Relaxed crystal structures

LiSi2N3 (Cmc21), relaxed in r2SCAN+rVV10:
{"group": "Cmc2_1", "cell": {"a": 9.191, "b": 5.274, "c": 4.771}, "sites": [["Li", "4a", 0, 0.1594, 0], ["Si", "8b", 0.1657, 0.3363, 0.4869], ["N", "4a", 0, 0.2242, 0.5673], ["N", "8b", 0.1974, 0.3601, 0.125]]}

Si2(CN2)N2 (Aea2), relaxed in r2SCAN+rVV10:
{"group": "Aea2", "cell": {"a": 5.442, "b": 13.932, "c": 4.833}, "sites": [["Si", "8b", 0.096, 0.2019, 0], ["C", "4a", 0, 0, 0.0523], ["N", "8b", 0.0231, 0.0858, 0.0591], ["N", "8b", 0.1247, 0.2268, 0.6532]]}

Si2ON2 (Cmc21), relaxed in r2SCAN+rVV10:
{"group": "Cmc2_1", "cell": {"a": 8.868, "b": 5.482, "c": 4.845}, "sites": [["Si", "8b", 0.1762, 0.1518, 0], ["O", "4a", 0, 0.2166, 0.0548], ["N", "8b", 0.2163, 0.1248, 0.6541]]}

SrSiN2 (P21/c), relaxed in r2SCAN+rVV10:
{"group": "P2_1/c", "cell": {"a": 5.986, "b": 7.248, "c": 5.495, "beta": 113.85}, "sites": [["Sr", "4e", 0.1608, 0.0701, 0.3244], ["Si", "4e", 0.3917, 0.6414, 0.4356], ["N", "4e", 0.278, 0.7303, 0.1203], ["N", "4e", 0.2929, 0.091, 0.9137]]}

Sr2Si5N8 (Pmn21), relaxed in r2SCAN+rVV10:
{"group": "Pmn2_1", "cell": {"a": 5.697, "b": 6.817, "c": 9.317}, "sites": [["Sr", "2a", 0, 0.1181, 0], ["Sr", "2a", 0, 0.1301, 0.3677], ["Si", "2a", 0, 0.5802, 0.907], ["Si", "2a", 0, 0.5985, 0.4661], ["Si", "2a", 0, 0.9457, 0.6905], ["Si", "4b", 0.248, 0.6669, 0.1852], ["N", "2a", 0, 0.4142, 0.5949], ["N", "2a", 0, 0.5729, 0.0965], ["N", "2a", 0, 0.81, 0.8465], ["N", "2a", 0, 0.8263, 0.5294], ["N", "4b", 0.2481, 0.0872, 0.6963], ["N", "4b", 0.2493, 0.5555, 0.3571]]}

Sr2Si5N8 (Cc), relaxed in r2SCAN+rVV10:
{"group": "Cc", "cell": {"a": 14.564, "b": 5.69, "c": 9.739, "beta": 112.77}, "sites": [["Sr", "4a", 0, 0.2397, 0], ["Sr", "4a", 0.1254, 0.2435, 0.7216], ["Si", "4a", 0.0631, 0.1815, 0.3596], ["Si", "4a", 0.2633, 0.0048, 0.0714], ["Si", "4a", 0.2608, 0.2826, 0.3269], ["Si", "4a", 0.3579, 0.4963, 0.134], ["Si", "4a", 0.3687, 0.215, 0.8768], ["N", "4a", 0.1393, -0.0024, 0.4964], ["N", "4a", 0.1368, 0.3198, 0.2797], ["N", "4a", 0.3023, 0.256, 0.1816], ["N", "4a", 0.3081, 0.0165, 0.4287], ["N", "4a", 0.3085, 0.2474, 0.683], ["N", "4a", 0.3309, 0.4813, 0.9406], ["N", "4a", 0.4817, 0.5023, 0.7259], ["N", "4a", 0.4929, 0.1639, 0.9381]]}
